Relaxed point defects in ZrSi (Pnma)

Each is one defect in a periodic cell, named by the atoms that it adds and removes. Nearby atoms may have rearranged, and its site needn't be the most stable one. Unless it was free, the lattice is the bulk crystal's, which may come from another functional.

Al in place of one Zr atom (AlSi24Zr23), relaxed in r2SCAN:
48
Lattice="7.0063 -3.7937 -5.3167 14.0126 -7.5873 0 -7.0063 -7.5873 0" pbc="T T T"
Al 1.131 -10.431 -4.799
Zr 8.229 -14.226 -4.652
Si 10.205 -16.121 -4.585
Zr 15.25 -14.227 -4.649
Si 3.186 -12.301 -4.598
Si 10.214 -12.336 -4.584
Si 17.222 -12.325 -4.586
Zr 8.238 -10.433 -4.649
Zr 15.243 -10.431 -4.647
Si 3.189 -8.559 -4.598
Si 10.221 -8.538 -4.587
Zr 8.245 -6.637 -4.647
Si 6.709 -12.324 -3.389
Si 13.72 -12.331 -3.376
Si -0.266 -8.561 -3.394
Si 6.713 -8.533 -3.379
Si 13.708 -8.541 -3.388
Si 6.734 -4.715 -3.395
Zr 11.755 -14.234 -3.318
Zr 4.76 -10.432 -3.313
Zr 11.741 -10.439 -3.311
Zr 4.747 -6.632 -3.319
Zr 11.746 -6.634 -3.319
Zr 4.717 -2.837 -3.311
Zr 9.27 -16.11 -1.973
Si 7.29 -14.225 -1.964
Zr 2.267 -12.318 -2.004
Zr 9.276 -12.344 -1.973
Zr 2.269 -8.55 -2.005
Zr 9.282 -8.539 -1.988
Zr 2.273 -4.74 -1.989
Si 0.294 -10.433 -1.913
Si 7.308 -10.437 -1.928
Si 14.311 -10.431 -1.918
Si 0.305 -6.641 -1.931
Si 7.307 -6.639 -1.934
Zr 5.789 -12.348 -0.65
Si 3.817 -10.44 -0.727
Si 10.813 -10.429 -0.712
Zr -1.233 -8.537 -0.666
Zr 5.778 -8.541 -0.658
Zr 12.789 -8.514 -0.652
Si -3.193 -6.638 -0.739
Si 3.797 -6.649 -0.726
Si 10.8 -6.631 -0.721
Zr -1.23 -4.74 -0.655
Zr 5.771 -4.745 -0.671
Si 3.798 -2.842 -0.714
